Relaxed point defects in RuO4 (P-43n)

Each is one defect in a periodic cell, named by the atoms that it adds and removes. Nearby atoms may have rearranged, and its site needn't be the most stable one. Unless it was free, the lattice is the bulk crystal's, which may come from another functional.

Mo in place of one Ru atom (MoO64Ru15), loosely relaxed in r2SCAN+rVV10:
80
Lattice="8.3081 8.3081 0 8.3081 0 -8.3081 0 8.3081 -8.3081" pbc="T T T"
O 9.229 9.346 -15.667
O 15.633 15.665 -15.651
O 11.379 11.44 -15.549
O 13.59 13.493 -15.509
O 11.439 9.278 -13.485
O 15.598 13.597 -13.476
O 13.413 15.68 -13.514
O 9.232 7.235 -13.449
O 7.326 9.444 -13.401
O 13.415 11.532 -13.379
O 9.281 11.368 -13.31
O 11.487 13.496 -13.329
Ru 8.266 6.244 -12.488
Ru 8.283 10.387 -12.384
Ru 12.457 12.499 -12.385
O 9.256 5.259 -11.555
O 7.298 7.183 -11.477
O 15.583 11.32 -11.533
O 11.446 7.367 -11.367
O 9.242 9.397 -11.416
O 7.288 11.343 -11.41
O 11.486 11.518 -11.418
O 13.439 13.461 -11.408
O 9.262 13.607 -11.442
O 5.205 9.295 -11.342
O 13.418 9.28 -11.325
O 11.413 15.83 -11.235
Ru 12.425 8.308 -10.373
Ru 4.145 8.478 -10.329
O 9.46 3.021 -9.749
O 11.32 5.109 -9.606
O 13.385 7.304 -9.42
O 11.464 9.285 -9.394
O 3.239 9.632 -9.413
O 7.3 5.126 -9.267
O 9.277 7.346 -9.269
O 5.03 7.484 -9.303
O 7.295 9.261 -9.251
O 15.588 9.284 -9.303
O 9.411 11.541 -9.3
O 13.658 11.487 -9.27
O 7.038 13.465 -9.317
O 11.346 13.496 -9.265
O 9.274 15.695 -9.288
Mo 10.968 3.515 -9.142
O 4.978 11.582 -9.134
Ru 6.32 4.157 -8.3
Ru 8.302 8.305 -8.292
Ru 16.584 8.347 -8.322
Ru 6.138 12.516 -8.26
Ru 10.378 12.501 -8.312
O 10.266 4.013 -7.389
O 7.152 11.491 -7.395
O 11.349 11.517 -7.351
O 7.273 3.191 -7.306
O 5.338 5.143 -7.344
O 7.358 7.318 -7.305
O 9.272 9.298 -7.337
O 9.399 13.457 -7.327
O 11.478 7.322 -7.154
O 3.119 7.41 -7.191
O 13.426 9.271 -7.193
O 5.067 9.358 -7.125
Ru 4.099 8.346 -6.188
Ru 12.445 8.321 -6.207
O 5.082 7.334 -5.268
O 11.471 9.323 -5.262
O 5.158 3.184 -5.162
O 7.271 9.441 -5.217
O 9.248 11.354 -5.152
O 3.149 5.06 -5.147
O 7.37 5.227 -5.141
O 9.3 7.18 -5.14
Ru 4.191 4.155 -4.191
Ru 8.309 6.23 -4.165
Ru 8.252 10.371 -4.21
O 5.15 5.185 -3.279
O 9.205 9.349 -3.269
O 7.297 7.21 -3.243
O 3.3 3.162 -3.112

Mo in place of one Ru atom (MoO64Ru15, charge +2), loosely relaxed in r2SCAN+rVV10:
80
Lattice="8.3081 8.3081 0 8.3081 0 -8.3081 0 8.3081 -8.3081" pbc="T T T"
O 11.307 11.48 -15.654
O 15.616 15.454 -15.64
O 13.555 13.318 -15.529
O 11.452 9.266 -13.575
O 15.707 13.566 -13.464
O 13.467 15.65 -13.503
O 9.308 7.246 -13.442
O 7.358 9.415 -13.395
O 9.294 11.35 -13.429
O 13.437 11.533 -13.43
O 11.478 13.472 -13.425
Ru 8.344 6.258 -12.481
Ru 12.453 12.5 -12.453
Ru 8.339 10.383 -12.433
O 15.563 11.535 -11.654
O 9.363 13.499 -11.6
O 9.334 5.309 -11.499
O 7.343 7.2 -11.511
O 9.334 9.42 -11.472
O 13.348 9.417 -11.454
O 11.491 11.517 -11.481
O 13.421 13.466 -11.473
O 7.38 11.362 -11.445
O 5.048 9.293 -11.266
O 11.396 15.655 -11.33
O 11.637 7.299 -11.197
Ru 12.566 8.409 -10.368
Ru 4.062 8.299 -10.332
O 15.908 9.484 -9.712
O 9.434 3.375 -9.352
O 5.034 7.309 -9.382
O 13.776 7.611 -9.402
O 3.068 9.254 -9.357
O 11.568 9.323 -9.39
O 7.193 5.146 -9.258
O 9.3 7.361 -9.291
O 7.316 9.271 -9.262
O 5.299 11.484 -9.255
O 9.434 11.479 -9.272
O 7.1 13.609 -9.258
O 11.475 5.207 -9.195
O 13.768 11.322 -9.249
O 11.433 13.35 -9.206
O 9.258 15.276 -9.174
O 8.208 1.069 -8.579
Ru 6.299 4.12 -8.273
Ru 10.42 4.244 -8.297
Ru 8.303 8.297 -8.307
Ru 10.455 12.361 -8.257
Ru 6.223 12.46 -8.268
O 7.267 11.51 -7.373
O 7.334 3.251 -7.263
O 5.247 5.029 -7.33
O 9.474 5.216 -7.3
O 7.344 7.3 -7.344
O 9.255 9.271 -7.311
O 11.408 11.317 -7.343
O 3.225 7.29 -7.167
O 11.613 7.352 -7.216
O 5.104 9.31 -7.19
O 9.517 13.298 -7.217
O 13.525 9.323 -7.098
Ru 4.159 8.31 -6.215
Ru 12.522 8.326 -6.179
O 5.167 7.391 -5.218
O 11.488 9.262 -5.233
O 7.282 9.501 -5.16
O 5.172 3.177 -5.073
O 3.234 5.121 -5.108
O 7.317 5.344 -5.101
O 9.221 7.296 -5.025
O 9.414 11.214 -5.037
Ru 4.191 4.154 -4.117
Ru 8.327 6.222 -4.101
Ru 8.231 10.435 -4.147
O 3.198 3.19 -3.155
O 5.156 5.13 -3.131
O 7.385 7.098 -2.935
O 8.944 9.427 -2.906
Mo 7.646 7.351 -0.65

Mo in place of one Ru atom (MoO64Ru15, charge +1, atomic moments summing to 0.8 μB), loosely relaxed in r2SCAN+rVV10:
80
Lattice="8.3081 8.3081 0 8.3081 0 -8.3081 0 8.3081 -8.3081" pbc="T T T"
O 9.254 9.343 -15.679
O 11.388 11.359 -15.562
O 13.606 13.53 -15.555
O 15.64 15.667 -15.647
O 11.447 9.26 -13.507
O 15.596 13.606 -13.477
O 13.41 15.679 -13.528
O 9.23 7.243 -13.444
O 7.32 9.453 -13.395
O 13.415 11.539 -13.386
O 9.277 11.373 -13.3
O 11.478 13.487 -13.334
Ru 8.261 6.254 -12.486
Ru 8.277 10.391 -12.374
Ru 12.46 12.501 -12.384
O 9.251 5.269 -11.549
O 7.288 7.194 -11.48
O 15.58 11.333 -11.532
O 11.45 7.364 -11.36
O 5.189 9.253 -11.362
O 9.236 9.401 -11.409
O 7.276 11.343 -11.399
O 11.497 11.516 -11.417
O 13.435 13.473 -11.412
O 9.264 13.612 -11.434
O 13.425 9.278 -11.333
O 11.428 15.78 -11.264
Ru 12.434 8.312 -10.374
Ru 4.144 8.428 -10.35
O 9.41 3.103 -9.672
O 11.285 5.106 -9.514
O 13.394 7.306 -9.42
O 11.476 9.294 -9.398
O 3.224 9.576 -9.434
O 7.262 5.154 -9.266
O 5.031 7.443 -9.331
O 9.268 7.358 -9.272
O 15.597 9.283 -9.296
O 9.412 11.532 -9.288
O 13.651 11.49 -9.259
O 7.101 13.453 -9.305
O 11.349 13.486 -9.262
O 9.27 15.687 -9.296
O 7.278 9.272 -9.246
O 5.033 11.589 -9.197
Ru 6.306 4.169 -8.293
Ru 8.293 8.315 -8.292
Ru 16.592 8.342 -8.322
Ru 6.155 12.529 -8.278
Ru 10.381 12.495 -8.304
O 7.135 11.511 -7.381
O 7.288 3.211 -7.315
O 10.369 3.91 -7.301
O 5.317 5.135 -7.324
O 7.352 7.323 -7.307
O 9.262 9.305 -7.333
O 11.352 11.516 -7.337
O 9.403 13.455 -7.323
O 11.47 7.338 -7.162
O 3.136 7.37 -7.189
O 13.422 9.285 -7.19
O 5.07 9.328 -7.144
Ru 4.114 8.314 -6.192
Ru 12.44 8.33 -6.211
O 5.097 7.313 -5.26
O 11.473 9.328 -5.253
O 7.272 9.439 -5.205
O 9.239 11.365 -5.15
O 5.125 3.181 -5.12
O 3.142 5.062 -5.122
O 7.363 5.232 -5.128
O 9.295 7.187 -5.128
Ru 4.172 4.164 -4.158
Ru 8.307 6.234 -4.154
Ru 8.249 10.38 -4.206
O 5.14 5.202 -3.275
O 9.216 9.382 -3.25
O 7.298 7.21 -3.223
O 3.266 3.175 -3.053
Mo 2.682 3.474 -0.925

Mo in place of one Ru atom (MoO128Ru31, charge -1, atomic moments summing to 0.8 μB), loosely relaxed in r2SCAN+rVV10:
160
Lattice="8.3081 -8.3081 -8.3081 8.3081 8.3081 -8.3081 8.3081 -8.3081 8.3081" pbc="T T T"
O 15.644 -0.969 -15.642
O 15.65 -3.045 -13.446
O 17.597 -1.109 -13.426
O 13.434 3.178 -13.433
Ru 12.467 -4.154 -12.46
Ru 16.613 -2.078 -12.46
O 11.506 -5.127 -11.482
O 13.456 -3.186 -11.501
O 17.584 -3.045 -11.481
O 15.634 -1.109 -11.494
O 11.491 3.18 -11.488
O 11.479 -0.985 -11.365
O 13.435 0.951 -11.348
Ru 12.452 -0.024 -10.385
O 11.419 -3.154 -9.359
O 13.428 -0.999 -9.422
O 11.484 0.96 -9.417
O 13.558 -5.146 -9.267
O 17.725 -5.121 -9.29
O 15.494 -3.19 -9.293
O 19.661 -3.172 -9.275
O 15.641 0.972 -9.281
O 9.418 3.189 -9.29
O 11.354 5.138 -9.275
Ru 16.615 -8.306 -8.307
Mo 10.386 -4.157 -8.319
Ru 14.521 -4.156 -8.307
Ru 18.693 -4.154 -8.308
Ru 16.615 -0.001 -8.31
Ru 10.385 4.157 -8.308
O 15.641 -9.278 -7.336
O 9.263 -7.319 -7.338
O 17.589 -7.333 -7.336
O 11.411 -5.17 -7.283
O 15.495 -5.119 -7.321
O 19.66 -5.136 -7.341
O 9.36 -3.153 -7.28
O 13.556 -3.168 -7.347
O 17.725 -3.187 -7.327
O 15.644 -0.973 -7.337
O 9.282 0.969 -7.335
O 11.353 3.175 -7.341
O 9.418 5.124 -7.326
O 11.481 -9.261 -7.198
O 19.801 -9.29 -7.2
O 13.428 -7.302 -7.191
O 21.734 -7.327 -7.198
O 11.494 -0.983 -7.192
O 13.429 0.979 -7.205
Ru 12.451 -8.277 -6.23
Ru 20.769 -8.309 -6.23
Ru 12.462 -0.001 -6.231
O 13.433 -9.254 -5.267
O 21.752 -9.277 -5.265
O 19.787 -7.341 -5.262
O 13.446 -0.967 -5.262
O 11.48 0.969 -5.263
O 11.478 -7.318 -5.248
O 19.797 -11.488 -5.124
O 15.648 -11.357 -5.134
O 17.597 -9.414 -5.124
O 7.323 -7.202 -5.121
O 15.634 -7.199 -5.121
O 9.274 -5.27 -5.133
O 17.585 -5.262 -5.135
O 13.453 -5.124 -5.119
O 11.506 -3.181 -5.137
O 19.798 -3.185 -5.126
O 7.333 -3.044 -5.149
O 15.649 -3.042 -5.135
O 9.285 -1.102 -5.139
O 17.597 -1.107 -5.121
O 7.324 1.111 -5.124
O 9.274 3.046 -5.137
Ru 16.615 -10.383 -4.154
Ru 8.306 -6.233 -4.154
Ru 16.614 -6.229 -4.156
Ru 4.156 -4.156 -4.154
Ru 12.466 -4.155 -4.159
Ru 8.312 -2.081 -4.177
Ru 16.615 -2.074 -4.152
Ru 8.307 2.076 -4.157
O 13.434 -11.489 -3.183
O 17.584 -11.345 -3.174
O 15.633 -9.416 -3.184
O 9.288 -7.201 -3.183
O 17.597 -7.197 -3.189
O 7.339 -5.26 -3.173
O 15.65 -5.262 -3.17
O 11.488 -5.127 -3.186
O 5.127 -3.183 -3.181
O 13.435 -3.177 -3.181
O 9.283 -3.047 -3.193
O 17.582 -3.044 -3.172
O 7.332 -1.114 -3.202
O 15.632 -1.11 -3.185
O 9.289 1.109 -3.188
O 7.342 3.043 -3.173
O 11.488 3.182 -3.18
O 11.481 -9.276 -3.046
O 13.446 -7.338 -3.042
O 3.171 -0.968 -3.045
O 11.48 -0.965 -3.043
O 5.136 0.97 -3.046
O 13.443 0.969 -3.047
Ru 12.463 -8.307 -2.079
Ru 4.152 0.003 -2.077
Ru 12.464 0.002 -2.077
O 17.66 -13.46 -1.054
O 13.427 -9.29 -1.11
O 11.496 -7.327 -1.109
O 5.118 -0.976 -1.101
O 13.427 -0.982 -1.108
O 3.184 0.987 -1.117
O 11.493 0.982 -1.11
O 13.583 -13.441 -0.969
O 15.522 -11.49 -0.973
O 9.281 -9.282 -0.973
O 17.573 -9.289 -0.974
O 15.644 -7.334 -0.976
O 5.261 -5.135 -0.966
O 9.416 -5.122 -0.982
O 13.57 -5.134 -0.967
O 7.198 -3.186 -0.982
O 11.352 -3.171 -0.968
O 15.508 -3.185 -0.981
O 9.278 -0.972 -0.972
O 7.336 0.973 -0.973
O 15.623 0.969 -0.974
Ru 16.611 -16.605 -0.004
Ru 14.556 -12.462 0.003
Ru 16.612 -8.313 0.002
Ru 6.23 -4.153 0
Ru 10.385 -4.154 -0.001
Ru 14.539 -4.152 0
O 15.516 -13.436 0.982
O 13.582 -11.48 0.971
O 15.625 -9.273 0.971
O 9.278 -7.335 0.971
O 7.198 -5.12 0.982
O 11.352 -5.136 0.966
O 15.507 -5.119 0.981
O 5.262 -3.171 0.967
O 9.416 -3.187 0.98
O 13.571 -3.171 0.967
O 11.493 -9.29 1.11
O 13.428 -7.326 1.108
Ru 12.465 -8.31 2.076
O 13.443 -9.275 3.048
O 11.48 -7.344 3.043
O 7.331 -7.194 3.198
O 9.281 -5.26 3.191
O 5.127 -5.127 3.181
O 13.434 -5.132 3.178
O 3.183 -3.181 3.182
Ru 8.311 -6.228 4.173
Ru 4.154 -4.156 4.155
O 9.283 -7.207 5.136
O 7.332 -5.266 5.146
O 9.281 -9.271 7.333
